Relaxed structures: GaSb/AlSb on GaAs0.3125Sb0.6875(110)

Each layer is strained to the substrate's lattice, and an alloy is one quasirandom cell.

Bulk AlSb, strained in its (110) plane (AlSb), relaxed in r2SCAN+rVV10:
{"group": "Imm2", "cell": {"a": 4.219, "b": 4.461, "c": 5.966}, "sites": [["Al", "2a", 0, 0, 0.0049], ["Sb", "2b", 0, 0.5, 0.2451]]}

A superlattice of the two layers (8 Al, 8 Ga and 16 Sb atoms), relaxed in r2SCAN:
32
Lattice="4.2186 0 0 0 5.966 0 0 0 35.3699" pbc="T T T"
Ga 0 0.023 1.092
Sb 2.109 4.462 1.091
Sb 0 1.482 3.28
Ga 2.109 3.009 3.283
Ga 0 0.025 5.472
Sb 2.109 4.463 5.474
Sb 0 1.479 7.665
Ga 2.109 3.007 7.666
Ga 0 0.024 9.858
Sb 2.109 4.462 9.859
Sb 0 1.48 12.05
Ga 2.109 3.008 12.051
Ga 0 0.025 14.241
Sb 2.109 4.465 14.244
Sb 0 1.478 16.433
Ga 2.109 3.006 16.432
Al 0 0.022 18.647
Sb 2.109 4.44 18.644
Sb 0 1.455 20.878
Al 2.109 3.005 20.874
Al 0 0.022 23.106
Sb 2.109 4.439 23.104
Sb 0 1.457 25.334
Al 2.109 3.006 25.333
Al 0 0.023 27.562
Sb 2.109 4.44 27.562
Sb 0 1.457 29.792
Al 2.109 3.005 29.79
Al 0 0.022 32.021
Sb 2.109 4.438 32.018
Al 2.109 3.005 34.248
Sb 0 1.458 34.251
